Relaxed structures from a DFT study of P on Mo's site at the 1/2⟨111⟩ edge dislocation in Mo (Im-3m)

They can include metastable forms and reference structures, such as a clean host or a free molecule. Learned potentials proposed many of the starting structures, and made any amorphous part.

The defect in the dipole's cell (Mo608P), relaxed in PBEsol with the first 428 atoms held:
609
Lattice="39.4671 0 0 0.48 30.9928 -2.5555 0 0 7.6665" pbc="T T T"
Mo 0.737 15.525 -1.279
Mo 19.166 15.548 -1.276
Mo 3.352 15.666 -1.283
Mo 16.553 15.688 -1.271
Mo 5.978 15.79 -1.285
Mo 13.926 15.808 -1.269
Mo 8.623 15.868 -1.281
Mo 11.278 15.875 -1.274
Mo 19.305 20.083 -1.265
Mo 3.249 20.169 -1.292
Mo 16.651 20.191 -1.264
Mo 5.921 20.255 -1.288
Mo 8.605 20.305 -1.281
Mo 11.294 20.31 -1.274
Mo 13.979 20.27 -1.267
Mo 19.516 24.539 -1.283
Mo 3.116 24.606 -1.279
Mo 16.776 24.633 -1.279
Mo 5.853 24.684 -1.278
Mo 8.585 24.732 -1.278
Mo 11.314 24.739 -1.277
Mo 14.043 24.704 -1.277
Mo 39.632 28.833 -1.274
Mo 19.711 28.874 -1.284
Mo 2.982 28.958 -1.275
Mo 16.897 29.002 -1.282
Mo 5.782 29.067 -1.276
Mo 8.563 29.141 -1.276
Mo 14.105 29.103 -1.283
Mo 11.332 29.156 -1.281
Mo 7.921 9.15 -0.061
Mo 0.536 0.027 -0.001
Mo 17.433 0.123 -0.001
Mo 3.369 0.162 -0.002
Mo 6.193 0.287 -0.003
Mo 14.602 0.259 -0.001
Mo 8.998 0.365 -0.001
Mo 11.792 0.355 -0.001
Mo 26 4.092 0.002
Mo 28.751 4.053 -0.001
Mo 31.499 4.063 -0.003
Mo 34.255 4.121 -0.004
Mo 23.237 4.174 0.003
Mo 37.024 4.211 -0.005
Mo 0.342 4.321 -0.009
Mo 20.457 4.281 0.006
Mo 3.151 4.448 -0.015
Mo 17.654 4.41 0.012
Mo 6.005 4.602 -0.018
Mo 14.806 4.567 0.015
Mo 11.882 4.737 0
Mo 8.942 4.756 -0.001
Mo 26.061 8.509 -0.007
Mo 28.769 8.474 -0.003
Mo 31.477 8.481 0.001
Mo 34.185 8.527 0.005
Mo 23.36 8.578 -0.009
Mo 36.887 8.604 0.007
Mo 20.668 8.673 -0.008
Mo 39.581 8.703 0.005
Mo 2.783 8.817 0
Mo 17.996 8.785 -0.003
Mo 15.368 8.926 0.015
Mo 5.402 8.957 -0.021
Mo 10.372 9.237 0.008
Mo 23.472 13.054 -0.015
Mo 20.845 13.179 -0.012
Mo 39.395 13.207 0.009
Mo 2.541 13.349 0.006
Mo 18.233 13.32 -0.008
Mo 5.145 13.5 0.004
Mo 15.631 13.474 -0.004
Mo 7.76 13.626 0.002
Mo 13.021 13.609 -0.001
Mo 10.391 13.67 0
Mo 2.426 17.883 -0.013
Mo 18.353 17.864 0.012
Mo 5.066 17.995 -0.012
Mo 15.719 17.981 0.014
Mo 7.724 18.072 -0.007
Mo 10.396 18.096 0.002
Mo 13.065 18.064 0.01
Mo 2.286 22.367 -0.008
Mo 15.813 22.448 0.007
Mo 18.508 22.36 0.006
Mo 4.986 22.452 -0.007
Mo 7.693 22.509 -0.004
Mo 10.401 22.529 0.001
Mo 13.109 22.507 0.004
Mo 2.124 26.756 0.004
Mo 18.688 26.756 -0.007
Mo 4.898 26.854 0.002
Mo 7.657 26.924 0.001
Mo 10.407 26.95 0
Mo 13.156 26.926 -0.003
Mo 15.914 26.857 -0.004
Mo 24.531 30.783 -0.001
Mo 21.696 30.924 -0.001
Mo 38.594 30.931 -0.001
Mo 12.836 9.119 0.058
Mo 4.847 6.682 1.25
Mo 7.726 6.818 1.226
Mo 30.587 1.847 1.276
Mo 25.041 1.926 1.281
Mo 27.819 1.855 1.279
Mo 33.362 1.905 1.274
Mo 22.242 2.038 1.281
Mo 36.157 2.006 1.274
Mo 38.969 2.127 1.272
Mo 19.421 2.17 1.283
Mo 2.33 2.26 1.269
Mo 16.58 2.319 1.285
Mo 5.179 2.408 1.269
Mo 8.033 2.543 1.271
Mo 13.721 2.477 1.281
Mo 10.875 2.571 1.279
Mo 25.12 6.316 1.276
Mo 27.85 6.268 1.276
Mo 30.578 6.262 1.276
Mo 33.309 6.298 1.277
Mo 22.385 6.396 1.278
Mo 36.044 6.367 1.277
Mo 19.643 6.496 1.283
Mo 38.785 6.46 1.275
Mo 2.066 6.567 1.267
Mo 16.886 6.612 1.296
Mo 14.068 6.742 1.31
Mo 11.056 6.852 1.3
Mo 27.882 10.699 1.27
Mo 30.571 10.69 1.277
Mo 33.258 10.725 1.284
Mo 22.534 10.842 1.262
Mo 25.2 10.752 1.264
Mo 35.934 10.801 1.29
Mo 38.594 10.906 1.29
Mo 1.764 11.03 1.288
Mo 19.887 10.957 1.265
Mo 17.268 11.093 1.27
Mo 4.369 11.178 1.281
Mo 14.681 11.264 1.281
Mo 6.945 11.353 1.271
Mo 12.107 11.42 1.286
Mo 9.524 11.462 1.274
Mo 20.036 15.499 1.276
Mo 1.608 15.573 1.275
Mo 17.425 15.642 1.284
Mo 4.225 15.71 1.271
Mo 6.857 15.822 1.271
Mo 14.804 15.772 1.287
Mo 9.509 15.879 1.276
Mo 12.163 15.86 1.284
Mo 4.138 20.201 1.263
Mo 14.872 20.248 1.29
Mo 17.538 20.157 1.291
Mo 6.814 20.276 1.27
Mo 9.502 20.311 1.276
Mo 12.19 20.302 1.284
Mo 4.029 24.635 1.277
Mo 17.689 24.604 1.276
Mo 6.765 24.704 1.276
Mo 9.495 24.739 1.278
Mo 12.223 24.732 1.278
Mo 14.953 24.684 1.278
Mo 20.653 28.828 1.27
Mo 1.106 28.876 1.282
Mo 3.917 28.997 1.28
Mo 17.833 28.961 1.272
Mo 6.712 29.097 1.28
Mo 12.255 29.145 1.275
Mo 15.033 29.074 1.272
Mo 9.486 29.154 1.278
Mo 37.95 4.246 2.55
Mo 1.275 4.361 2.545
Mo 4.096 4.495 2.539
Mo 6.971 4.659 2.537
Mo 26.964 8.493 2.55
Mo 21.564 8.639 2.547
Mo 24.26 8.552 2.547
Mo 6.254 9.014 2.521
Mo 8.748 9.203 2.507
Mo 21.718 13.135 2.542
Mo 19.102 13.271 2.546
Mo 3.303 17.923 2.542
Mo 5.95 18.025 2.544
Mo 3.185 22.398 2.547
Mo 5.887 22.475 2.549
Mo 19.617 26.718 2.547
Mo 1.48 0.072 2.554
Mo 18.378 0.075 2.554
Mo 4.312 0.206 2.554
Mo 15.544 0.216 2.554
Mo 7.13 0.321 2.553
Mo 12.727 0.331 2.556
Mo 9.93 0.373 2.554
Mo 24.16 4.143 2.558
Mo 26.917 4.074 2.557
Mo 29.666 4.051 2.554
Mo 32.417 4.078 2.552
Mo 35.176 4.148 2.552
Mo 21.386 4.243 2.561
Mo 18.592 4.365 2.566
Mo 15.761 4.51 2.57
Mo 12.871 4.684 2.567
Mo 9.923 4.78 2.555
Mo 29.671 8.472 2.554
Mo 32.38 8.492 2.558
Mo 35.087 8.55 2.561
Mo 37.787 8.635 2.562
Mo 1.008 8.739 2.56
Mo 18.882 8.746 2.551
Mo 3.665 8.86 2.552
Mo 16.235 8.876 2.562
Mo 13.665 9.045 2.599
Mo 11.18 9.222 2.593
Mo 37.646 13.12 2.566
Mo 0.801 13.253 2.564
Mo 3.409 13.399 2.561
Mo 16.498 13.422 2.551
Mo 6.015 13.547 2.559
Mo 13.892 13.569 2.553
Mo 8.635 13.652 2.557
Mo 11.269 13.661 2.556
Mo 19.227 17.82 2.566
Mo 16.6 17.945 2.569
Mo 13.952 18.041 2.567
Mo 8.614 18.086 2.55
Mo 11.287 18.092 2.56
Mo 19.405 22.326 2.561
Mo 16.712 22.421 2.562
Mo 8.596 22.52 2.553
Mo 11.304 22.526 2.557
Mo 14.012 22.491 2.56
Mo 3.05 26.791 2.558
Mo 16.837 26.826 2.55
Mo 5.819 26.882 2.557
Mo 8.574 26.938 2.556
Mo 11.323 26.948 2.554
Mo 14.074 26.907 2.552
Mo 36.706 30.841 2.555
Mo 22.642 30.876 2.555
Mo 39.539 30.976 2.555
Mo 28.742 1.844 3.833
Mo 25.969 1.896 3.836
Mo 31.511 1.86 3.83
Mo 34.292 1.935 3.829
Mo 23.177 1.997 3.836
Mo 37.092 2.045 3.829
Mo 20.364 2.124 3.837
Mo 0.443 2.17 3.827
Mo 3.277 2.308 3.824
Mo 17.53 2.267 3.84
Mo 14.674 2.425 3.839
Mo 6.132 2.458 3.825
Mo 8.98 2.568 3.826
Mo 11.822 2.555 3.837
Mo 26.031 6.296 3.831
Mo 28.759 6.262 3.831
Mo 31.488 6.269 3.831
Mo 34.22 6.318 3.832
Mo 23.297 6.366 3.832
Mo 36.957 6.397 3.832
Mo 0.233 6.494 3.828
Mo 20.558 6.461 3.835
Mo 2.987 6.605 3.816
Mo 17.809 6.572 3.845
Mo 5.788 6.724 3.801
Mo 8.73 6.847 3.791
Mo 26.093 10.73 3.821
Mo 28.778 10.691 3.827
Mo 31.467 10.697 3.834
Mo 34.152 10.747 3.842
Mo 23.421 10.809 3.817
Mo 36.823 10.834 3.845
Mo 20.767 10.916 3.819
Mo 39.476 10.945 3.845
Mo 18.138 11.045 3.824
Mo 2.636 11.076 3.842
Mo 5.231 11.236 3.833
Mo 15.54 11.203 3.832
Mo 7.805 11.399 3.826
Mo 12.967 11.376 3.841
Mo 10.387 11.468 3.835
Mo 20.905 15.451 3.829
Mo 2.48 15.62 3.828
Mo 18.296 15.595 3.837
Mo 15.679 15.732 3.841
Mo 5.101 15.752 3.825
Mo 7.739 15.848 3.828
Mo 13.045 15.837 3.841
Mo 10.394 15.881 3.835
Mo 2.362 20.134 3.819
Mo 18.423 20.121 3.846
Mo 5.028 20.23 3.821
Mo 15.762 20.221 3.846
Mo 7.709 20.293 3.827
Mo 10.398 20.313 3.834
Mo 13.085 20.288 3.841
Mo 2.202 24.575 3.833
Mo 18.602 24.572 3.83
Mo 4.942 24.661 3.832
Mo 7.675 24.72 3.832
Mo 10.405 24.741 3.833
Mo 13.133 24.72 3.833
Mo 15.864 24.66 3.832
Mo 21.598 28.781 3.825
Mo 2.045 28.918 3.836
Mo 18.771 28.919 3.827
Mo 4.851 29.034 3.835
Mo 15.964 29.04 3.828
Mo 7.638 29.122 3.835
Mo 13.179 29.128 3.829
Mo 10.409 29.159 3.832
Mo 15.018 6.695 3.86
Mo 12.106 6.833 3.881
Mo 19.324 0.027 5.11
Mo 2.425 0.117 5.11
Mo 5.254 0.248 5.109
Mo 16.488 0.17 5.109
Mo 8.065 0.348 5.109
Mo 13.663 0.298 5.111
Mo 10.86 0.369 5.109
Mo 25.081 4.116 5.113
Mo 27.834 4.061 5.111
Mo 30.582 4.054 5.108
Mo 33.335 4.097 5.107
Mo 22.313 4.207 5.115
Mo 36.099 4.179 5.106
Mo 19.526 4.322 5.119
Mo 38.878 4.283 5.103
Mo 2.211 4.403 5.099
Mo 5.047 4.546 5.093
Mo 16.71 4.458 5.126
Mo 13.843 4.626 5.127
Mo 7.948 4.712 5.099
Mo 10.895 4.772 5.108
Mo 25.16 8.528 5.103
Mo 27.866 8.482 5.106
Mo 30.574 8.474 5.11
Mo 33.283 8.508 5.114
Mo 22.462 8.607 5.102
Mo 35.988 8.576 5.117
Mo 19.774 8.708 5.104
Mo 38.685 8.668 5.117
Mo 1.898 8.776 5.114
Mo 17.114 8.829 5.112
Mo 4.54 8.907 5.101
Mo 14.512 8.981 5.139
Mo 7.095 9.082 5.061
Mo 9.574 9.234 5.087
Mo 22.594 13.093 5.096
Mo 19.972 13.224 5.099
Mo 38.521 13.163 5.121
Mo 1.672 13.3 5.119
Mo 4.277 13.45 5.115
Mo 17.365 13.37 5.104
Mo 14.762 13.523 5.107
Mo 6.886 13.59 5.114
Mo 12.146 13.64 5.111
Mo 9.513 13.667 5.112
Mo 1.55 17.84 5.099
Mo 20.099 17.774 5.12
Mo 17.478 17.906 5.124
Mo 4.184 17.96 5.098
Mo 14.837 18.013 5.123
Mo 6.836 18.051 5.101
Mo 9.504 18.094 5.109
Mo 12.177 18.081 5.118
Mo 4.085 22.426 5.103
Mo 17.611 22.392 5.118
Mo 6.79 22.494 5.105
Mo 9.499 22.527 5.11
Mo 12.207 22.519 5.113
Mo 14.913 22.471 5.117
Mo 1.196 26.72 5.116
Mo 20.548 26.677 5.101
Mo 3.974 26.824 5.113
Mo 17.761 26.792 5.105
Mo 6.739 26.905 5.112
Mo 9.491 26.947 5.111
Mo 12.239 26.94 5.108
Mo 14.993 26.884 5.107
Mo 23.587 30.829 5.11
Mo 37.65 30.886 5.111
Mo 20.75 30.972 5.11
Mo 12.011 9.179 5.168
Mo 6.746 6.771 6.35
Mo 29.665 1.842 6.388
Mo 26.895 1.872 6.391
Mo 32.435 1.88 6.385
Mo 24.11 1.959 6.391
Mo 35.223 1.969 6.385
Mo 21.304 2.08 6.392
Mo 38.03 2.085 6.383
Mo 1.385 2.214 6.382
Mo 18.477 2.218 6.394
Mo 4.227 2.357 6.38
Mo 15.628 2.372 6.396
Mo 7.084 2.505 6.384
Mo 12.77 2.521 6.391
Mo 9.927 2.575 6.386
Mo 24.209 6.34 6.387
Mo 26.94 6.28 6.386
Mo 29.668 6.26 6.387
Mo 32.398 6.281 6.387
Mo 35.132 6.341 6.387
Mo 21.472 6.427 6.389
Mo 37.871 6.428 6.387
Mo 1.149 6.53 6.381
Mo 18.727 6.533 6.397
Mo 3.913 6.644 6.367
Mo 15.956 6.653 6.412
Mo 13.098 6.794 6.433
Mo 9.837 6.851 6.375
Mo 26.987 10.712 6.378
Mo 29.674 10.688 6.385
Mo 32.363 10.709 6.392
Mo 24.31 10.779 6.374
Mo 35.044 10.772 6.399
Mo 21.649 10.878 6.373
Mo 37.71 10.868 6.401
Mo 0.888 10.987 6.401
Mo 19.011 11 6.377
Mo 3.505 11.125 6.396
Mo 16.403 11.146 6.383
Mo 6.089 11.297 6.385
Mo 13.826 11.325 6.396
Mo 8.665 11.438 6.381
Mo 11.248 11.452 6.396
Mo 29.698 19.547 -1.303
Mo 27.125 19.648 -1.299
Mo 32.267 19.595 -1.264
Mo 24.55 19.814 -1.285
Mo 34.84 19.77 -1.277
Mo 37.432 19.93 -1.286
Mo 21.943 19.957 -1.272
Mo 0.596 20.059 -1.291
Mo 31.247 24.079 -1.28
Mo 27.926 24.178 -1.309
Mo 25.053 24.305 -1.312
Mo 22.266 24.426 -1.293
Mo 37.076 24.397 -1.262
Mo 39.836 24.509 -1.274
Mo 28.252 28.441 -1.281
Mo 31.086 28.421 -1.272
Mo 33.93 28.531 -1.272
Mo 25.399 28.577 -1.284
Mo 22.544 28.732 -1.285
Mo 36.789 28.689 -1.272
Mo 34.254 24.258 -1.246
Mo 28.942 21.795 -0.064
Mo 26.448 21.972 -0.063
Mo 28.785 12.913 -0.007
Mo 31.457 12.914 0.002
Mo 26.118 12.96 -0.014
Mo 34.121 12.977 0.01
Mo 36.768 13.079 0.011
Mo 31.437 17.343 0
Mo 26.188 17.444 -0.003
Mo 28.809 17.352 -0.01
Mo 34.051 17.462 -0.004
Mo 23.582 17.587 0
Mo 36.66 17.605 -0.007
Mo 20.974 17.731 0.007
Mo 39.27 17.751 -0.01
Mo 31.349 21.766 0.036
Mo 33.822 21.971 0.05
Mo 23.859 22.13 -0.016
Mo 36.4 22.143 0.006
Mo 21.196 22.253 0.002
Mo 39.061 22.266 -0.004
Mo 30.136 26.197 -0.003
Mo 27.194 26.324 -0.004
Mo 33.059 26.313 0.009
Mo 24.31 26.491 -0.016
Mo 35.96 26.497 0.012
Mo 21.482 26.634 -0.012
Mo 38.794 26.64 0.009
Mo 30.143 30.625 0
Mo 27.349 30.669 -0.001
Mo 32.939 30.674 0.001
Mo 35.758 30.792 0
Mo 27.978 19.593 1.25
Mo 26.002 24.26 1.246
Mo 27.908 15.142 1.271
Mo 30.564 15.131 1.276
Mo 25.271 15.235 1.266
Mo 33.216 15.176 1.281
Mo 35.846 15.293 1.284
Mo 22.65 15.361 1.271
Mo 38.463 15.43 1.28
Mo 30.553 19.53 1.277
Mo 33.134 19.64 1.295
Mo 25.407 19.75 1.266
Mo 35.703 19.823 1.278
Mo 22.816 19.912 1.28
Mo 20.189 20.043 1.288
Mo 38.307 19.975 1.268
Mo 1.477 20.098 1.264
Mo 28.995 24.135 1.263
Mo 32.31 24.165 1.309
Mo 35.209 24.315 1.303
Mo 23.19 24.386 1.255
Mo 37.999 24.435 1.29
Mo 1.285 24.542 1.279
Mo 20.431 24.501 1.271
Mo 29.2 28.423 1.277
Mo 32.029 28.446 1.282
Mo 26.355 28.523 1.276
Mo 34.882 28.583 1.282
Mo 23.495 28.681 1.27
Mo 37.737 28.739 1.283
Mo 27.007 12.94 2.543
Mo 24.353 13.022 2.541
Mo 37.53 17.655 2.549
Mo 0.676 17.796 2.545
Mo 27.269 21.887 2.475
Mo 24.729 22.083 2.537
Mo 0.49 22.3 2.549
Mo 25.269 26.433 2.542
Mo 22.419 26.589 2.54
Mo 29.676 12.905 2.553
Mo 32.347 12.932 2.56
Mo 35.008 13.005 2.566
Mo 29.684 17.33 2.55
Mo 27.064 17.41 2.552
Mo 32.312 17.381 2.558
Mo 24.452 17.538 2.556
Mo 34.927 17.501 2.552
Mo 21.844 17.683 2.561
Mo 29.725 21.755 2.554
Mo 32.145 21.838 2.613
Mo 34.658 22.044 2.593
Mo 22.086 22.215 2.553
Mo 37.28 22.188 2.56
Mo 31.113 26.213 2.567
Mo 28.199 26.252 2.561
Mo 34.046 26.388 2.566
Mo 36.911 26.55 2.567
Mo 39.729 26.681 2.562
Mo 28.284 30.644 2.556
Mo 31.075 30.631 2.555
Mo 25.473 30.74 2.555
Mo 33.877 30.71 2.557
Mo 28.793 15.13 3.826
Mo 31.449 15.134 3.834
Mo 26.148 15.201 3.823
Mo 34.092 15.217 3.839
Mo 23.521 15.317 3.824
Mo 36.72 15.336 3.838
Mo 39.334 15.478 3.833
Mo 28.839 19.553 3.81
Mo 26.268 19.699 3.822
Mo 33.982 19.71 3.843
Mo 23.685 19.864 3.833
Mo 36.564 19.882 3.83
Mo 21.066 20.002 3.842
Mo 39.183 20.018 3.822
Mo 26.982 24.199 3.788
Mo 24.117 24.349 3.806
Mo 21.349 24.465 3.822
Mo 38.919 24.473 3.841
Mo 30.143 28.41 3.835
Mo 27.304 28.479 3.829
Mo 32.977 28.482 3.837
Mo 24.445 28.629 3.826
Mo 35.837 28.638 3.839
Mo 38.684 28.786 3.838
Mo 31.41 19.574 3.855
Mo 30.177 24.046 3.92
Mo 33.308 24.221 3.862
Mo 36.149 24.356 3.858
Mo 28.179 21.861 5.032
Mo 27.894 12.922 5.102
Mo 30.567 12.909 5.11
Mo 25.236 12.991 5.096
Mo 33.236 12.951 5.118
Mo 35.888 13.043 5.123
Mo 30.561 17.333 5.107
Mo 27.93 17.366 5.109
Mo 33.188 17.408 5.107
Mo 25.318 17.491 5.109
Mo 22.713 17.635 5.113
Mo 35.794 17.555 5.107
Mo 38.4 17.704 5.103
P 30.542 21.696 5.15
Mo 25.598 22.03 5.074
Mo 35.521 22.094 5.127
Mo 22.976 22.175 5.105
Mo 38.17 22.228 5.109
Mo 1.383 22.335 5.104
Mo 20.305 22.29 5.114
Mo 29.164 26.216 5.117
Mo 32.097 26.262 5.121
Mo 26.228 26.378 5.092
Mo 35.006 26.443 5.126
Mo 23.362 26.542 5.095
Mo 37.856 26.597 5.122
Mo 29.214 30.628 5.111
Mo 32.005 30.648 5.112
Mo 26.412 30.7 5.111
Mo 34.815 30.748 5.111
Mo 32.911 21.928 5.174
Mo 29.678 15.122 6.385
Mo 27.03 15.174 6.379
Mo 32.332 15.154 6.392
Mo 24.395 15.274 6.378
Mo 34.972 15.251 6.394
Mo 21.779 15.407 6.383
Mo 37.592 15.384 6.392
